Relaxed structures from a DFT study of SiH2Cl2 adsorbed on Ni/Si-terminated NiSi(111)

They can include metastable forms and reference structures, such as a clean host or a free molecule. Learned potentials proposed many of the starting structures, and made any amorphous part.

A slab (Cl2H2Ni42Si49), relaxed in rev-vdW-DF2 with the first 51 atoms held:
95
Lattice="12.2077 0 0 -3.6401 9.4845 0 0 0 27.5" pbc="T T F"
Si 10.925 0.632 6
Si 5.643 3.794 6
Si 0.36 6.955 6
Ni 10.224 2.833 6.214
Ni 4.942 5.995 6.214
Ni -0.341 9.156 6.214
Si 5.426 0.475 6.349
Si 0.144 3.637 6.349
Si 7.069 6.798 6.349
Si 1.746 1.488 6.425
Si 8.671 4.65 6.425
Si 3.389 7.811 6.425
Ni 3.874 2.291 6.56
Ni -1.409 5.453 6.56
Ni 5.516 8.614 6.56
Si 8.455 1.331 6.774
Si 3.172 4.492 6.774
Si -2.11 7.654 6.774
Ni 6.365 2.25 7.511
Ni 1.083 5.412 7.511
Ni 8.008 8.573 7.511
Ni -0.119 1.743 7.78
Ni 6.806 4.905 7.78
Ni 1.523 8.066 7.78
Si 9.998 2.662 8.517
Si 4.716 5.824 8.517
Si -0.567 8.985 8.517
Ni 2.372 1.702 8.731
Ni 9.297 4.863 8.731
Ni 4.015 8.025 8.731
Si 6.102 0.357 8.942
Si 4.499 2.505 8.866
Si 0.82 3.518 8.942
Si -0.783 5.667 8.866
Si 7.745 6.68 8.942
Si 6.142 8.828 8.866
Ni 8.229 1.16 9.077
Ni 2.947 4.321 9.077
Ni -2.336 7.483 9.077
Si 0.603 0.2 9.291
Si 7.528 3.361 9.291
Si 2.246 6.522 9.291
Ni 10.721 1.119 10.028
Ni 5.438 4.28 10.028
Ni 0.156 7.441 10.028
Ni 4.236 0.612 10.296
Ni -1.046 3.773 10.296
Ni 5.879 6.934 10.296
Si 2.147 1.531 11.033
Si 9.072 4.692 11.033
Si 3.789 7.854 11.033
Ni 6.722 0.556 11.229
Ni 1.441 3.716 11.225
Ni 8.367 6.878 11.227
Si 8.86 1.342 11.414
Si 3.577 4.506 11.413
Si -1.704 7.667 11.415
Si 5.17 2.368 11.487
Si -0.111 5.527 11.488
Si 6.813 8.687 11.491
Ni 0.38 0.003 11.569
Ni 7.306 3.166 11.573
Ni 2.024 6.327 11.572
Si -0.317 2.225 11.795
Si 6.607 5.386 11.795
Si 1.325 8.547 11.793
Ni 9.765 3.138 12.542
Ni 4.482 6.3 12.543
Ni -0.807 9.464 12.554
Ni 3.284 2.619 12.859
Ni -1.999 5.777 12.854
Ni 4.929 8.938 12.858
Si 6.56 0.288 13.637
Si 1.272 3.457 13.634
Si 8.196 6.62 13.633
Ni 5.724 2.529 13.715
Ni 0.436 5.692 13.714
Ni 7.357 8.853 13.723
Si 0.922 0.043 13.928
Si 7.858 3.209 13.936
Si 2.571 6.363 13.934
Si 9.494 1.247 14.031
Ni -0.503 1.87 13.99
Si 4.213 4.407 14.033
Ni 6.425 5.029 13.988
Si -1.071 7.561 14.029
Ni 1.14 8.188 13.986
Si 4.21 0.912 14.212
Si -1.087 4.075 14.234
Si 5.838 7.232 14.24
H -0.201 1.972 17.03
Cl 2.304 0.529 17.203
Cl 1.98 3.873 17.162
Si 1.092 2.109 17.743
H 0.977 2.109 19.22

A slab (Cl2H2Ni42Si49), relaxed in rev-vdW-DF2 with the first 51 atoms held:
95
Lattice="12.2077 0 0 -3.6401 9.4845 0 0 0 27.5" pbc="T T F"
Si 10.925 0.632 6
Si 5.643 3.794 6
Si 0.36 6.955 6
Ni 10.224 2.833 6.214
Ni 4.942 5.995 6.214
Ni -0.341 9.156 6.214
Si 5.426 0.475 6.349
Si 0.144 3.637 6.349
Si 7.069 6.798 6.349
Si 1.746 1.488 6.425
Si 8.671 4.65 6.425
Si 3.389 7.811 6.425
Ni 3.874 2.291 6.56
Ni -1.409 5.453 6.56
Ni 5.516 8.614 6.56
Si 8.455 1.331 6.774
Si 3.172 4.492 6.774
Si -2.11 7.654 6.774
Ni 6.365 2.25 7.511
Ni 1.083 5.412 7.511
Ni 8.008 8.573 7.511
Ni -0.119 1.743 7.78
Ni 6.806 4.905 7.78
Ni 1.523 8.066 7.78
Si 9.998 2.662 8.517
Si 4.716 5.824 8.517
Si -0.567 8.985 8.517
Ni 2.372 1.702 8.731
Ni 9.297 4.863 8.731
Ni 4.015 8.025 8.731
Si 6.102 0.357 8.942
Si 4.499 2.505 8.866
Si 0.82 3.518 8.942
Si -0.783 5.667 8.866
Si 7.745 6.68 8.942
Si 6.142 8.828 8.866
Ni 8.229 1.16 9.077
Ni 2.947 4.321 9.077
Ni -2.336 7.483 9.077
Si 0.603 0.2 9.291
Si 7.528 3.361 9.291
Si 2.246 6.522 9.291
Ni 10.721 1.119 10.028
Ni 5.438 4.28 10.028
Ni 0.156 7.441 10.028
Ni 4.236 0.612 10.296
Ni -1.046 3.773 10.296
Ni 5.879 6.934 10.296
Si 2.147 1.531 11.033
Si 9.072 4.692 11.033
Si 3.789 7.854 11.033
Ni 6.722 0.556 11.23
Ni 1.441 3.716 11.225
Ni 8.367 6.878 11.227
Si 8.86 1.342 11.414
Si 3.577 4.505 11.413
Si -1.703 7.667 11.415
Si 5.17 2.368 11.486
Si -0.111 5.527 11.488
Si 6.813 8.687 11.491
Ni 0.38 0.003 11.569
Ni 7.306 3.166 11.573
Ni 2.024 6.327 11.572
Si -0.317 2.225 11.795
Si 6.607 5.386 11.795
Si 1.325 8.547 11.793
Ni 9.765 3.138 12.542
Ni 4.483 6.3 12.543
Ni -0.807 9.463 12.554
Ni 3.285 2.619 12.858
Ni -1.999 5.777 12.854
Ni 4.93 8.938 12.858
Si 6.56 0.287 13.638
Si 1.272 3.457 13.635
Si 8.196 6.62 13.633
Ni 5.724 2.529 13.715
Ni 0.436 5.691 13.714
Ni 7.358 8.852 13.723
Si 0.922 0.042 13.928
Si 7.859 3.209 13.936
Si 2.571 6.363 13.934
Si 9.495 1.247 14.031
Ni -0.502 1.869 13.99
Si 4.213 4.406 14.033
Ni 6.425 5.029 13.988
Si -1.071 7.561 14.029
Ni 1.141 8.188 13.985
Si 4.211 0.912 14.21
Si -1.087 4.075 14.234
Si 5.838 7.231 14.24
H -0.197 1.944 17.03
Cl 2.324 0.527 17.198
Cl 1.962 3.868 17.162
Si 1.096 2.094 17.742
H 0.982 2.091 19.219

A slab (Cl2H2Ni42Si49), relaxed in rev-vdW-DF2 with the first 51 atoms held:
95
Lattice="12.2077 0 0 -3.6401 9.4845 0 0 0 27.5" pbc="T T F"
Si 10.925 0.632 6
Si 5.643 3.794 6
Si 0.36 6.955 6
Ni 10.224 2.833 6.214
Ni 4.942 5.995 6.214
Ni -0.341 9.156 6.214
Si 5.426 0.475 6.349
Si 0.144 3.637 6.349
Si 7.069 6.798 6.349
Si 1.746 1.488 6.425
Si 8.671 4.65 6.425
Si 3.389 7.811 6.425
Ni 3.874 2.291 6.56
Ni -1.409 5.453 6.56
Ni 5.516 8.614 6.56
Si 8.455 1.331 6.774
Si 3.172 4.492 6.774
Si -2.11 7.654 6.774
Ni 6.365 2.25 7.511
Ni 1.083 5.412 7.511
Ni 8.008 8.573 7.511
Ni -0.119 1.743 7.78
Ni 6.806 4.905 7.78
Ni 1.523 8.066 7.78
Si 9.998 2.662 8.517
Si 4.716 5.824 8.517
Si -0.567 8.985 8.517
Ni 2.372 1.702 8.731
Ni 9.297 4.863 8.731
Ni 4.015 8.025 8.731
Si 6.102 0.357 8.942
Si 4.499 2.505 8.866
Si 0.82 3.518 8.942
Si -0.783 5.667 8.866
Si 7.745 6.68 8.942
Si 6.142 8.828 8.866
Ni 8.229 1.16 9.077
Ni 2.947 4.321 9.077
Ni -2.336 7.483 9.077
Si 0.603 0.2 9.291
Si 7.528 3.361 9.291
Si 2.246 6.522 9.291
Ni 10.721 1.119 10.028
Ni 5.438 4.28 10.028
Ni 0.156 7.441 10.028
Ni 4.236 0.612 10.296
Ni -1.046 3.773 10.296
Ni 5.879 6.934 10.296
Si 2.147 1.531 11.033
Si 9.072 4.692 11.033
Si 3.789 7.854 11.033
Ni 6.723 0.556 11.229
Ni 1.441 3.716 11.225
Ni 8.367 6.878 11.227
Si 8.86 1.342 11.414
Si 3.577 4.505 11.414
Si -1.704 7.667 11.415
Si 5.17 2.368 11.487
Si -0.111 5.527 11.488
Si 6.813 8.687 11.491
Ni 0.38 0.003 11.569
Ni 7.307 3.166 11.573
Ni 2.024 6.327 11.572
Si -0.317 2.224 11.795
Si 6.607 5.386 11.795
Si 1.325 8.547 11.793
Ni 9.765 3.138 12.542
Ni 4.482 6.3 12.544
Ni -0.807 9.464 12.554
Ni 3.285 2.619 12.858
Ni -1.999 5.776 12.854
Ni 4.929 8.938 12.858
Si 6.559 0.288 13.637
Si 1.272 3.456 13.635
Si 8.196 6.62 13.633
Ni 5.724 2.529 13.715
Ni 0.436 5.691 13.714
Ni 7.357 8.852 13.722
Si 0.922 0.042 13.928
Si 7.858 3.209 13.936
Si 2.571 6.363 13.935
Si 9.494 1.246 14.031
Ni -0.503 1.869 13.99
Si 4.213 4.406 14.033
Ni 6.425 5.029 13.988
Si -1.071 7.561 14.028
Ni 1.14 8.188 13.985
Si 4.21 0.912 14.213
Si -1.087 4.075 14.234
Si 5.838 7.231 14.24
H -0.209 1.936 17.02
Cl 2.293 0.489 17.21
Cl 1.973 3.834 17.16
Si 1.081 2.072 17.74
H 0.957 2.076 19.216
